Crystal record: Ca4Pd4LiZn (C2/m)

This crystal was modelled from Ca2Pd2Zn (Immm; itself a constructed crystal) by replacing 50% of the Zn by Ag in an ordered pattern, then replacing Ag by Hg, then replacing Hg by Li.

The DFT code relaxed the cell in r2SCAN, with the DFT code's soft PAW datasets, plane waves to 500 eV, Gaussian smearing of 0.1 eV. A copy was also relaxed with the hybrid HSE06, PBEsol and the machine-learned potential PET-OMat-S.

Computing times, on virtual CPUs of a shared Intel Xeon server
Method | k-points | One run
r2SCAN | 6×6×5 | 2.1 min on 2 CPUs
PBEsol | 6×6×5 | 2 min on 1 CPU
HSE06 | 6×6×5 | 4 min on 8 CPUs
PET-OMat-S | n/a | under 1 s on 1 CPU
One run is the wall time to compute the 10-atom cell from scratch, at fixed geometry with those k-points, plus any analysis of its bands, orbitals and charges, which differs between methods.

HSE06 tends to make a metal's bands too wide and its moments too large, so a GGA is often nearer to measurement. The density of states is a broadened average over interpolated bands, and can be 20% or more from the value at the Fermi level itself. The k-mesh alone can make changes of about 3% in the density of states, so its trend here is hardly resolved.

The crystal is monoclinic (C2/m). Its primitive cell in fractional coordinates:
a, b, c = 5.643, 5.643, 7.163 Å; α, β, γ = 79.3°, 100.7°, 78.75°
Ca 0.6996 0.6984 0.0025
Ca 0.1984 0.1996 0.4975
Ca 0.3016 0.3004 0.0025
Ca 0.8004 0.8016 0.4975
Li 0.75 0.25 0.75
Zn 0.25 0.75 0.25
Pd 0.1354 0.8646 0.8763
Pd 0.6231 0.3769 0.3652
Pd 0.3646 0.6354 0.6237
Pd 0.8769 0.1231 0.1348

At 0 K, r2SCAN finds no imaginary vibration at the zone centre.

Property | r2SCAN | HSE06 | PBEsol | PET-OMat-S
Formation energy (eV/atom) | −0.654 | −0.726 | −0.616 | −0.655
Volume per atom (Å³) | 21.39 | 21.89 | 20.84 | 21.97
Bulk modulus (GPa) | n/a | n/a | 61 | 51
Density of states at E_F (states/eV per atom) | 0.41 | 0.36 | 0.43 | n/a
Shear modulus (GPa) | n/a | n/a | 28 | 23
Debye temperature from elasticity (K) | n/a | n/a | 279 | 254
Highest phonon at Γ (cm⁻¹) | 368 | n/a | 385 | 368

It has no band gap in r2SCAN. It has none in HSE06 either.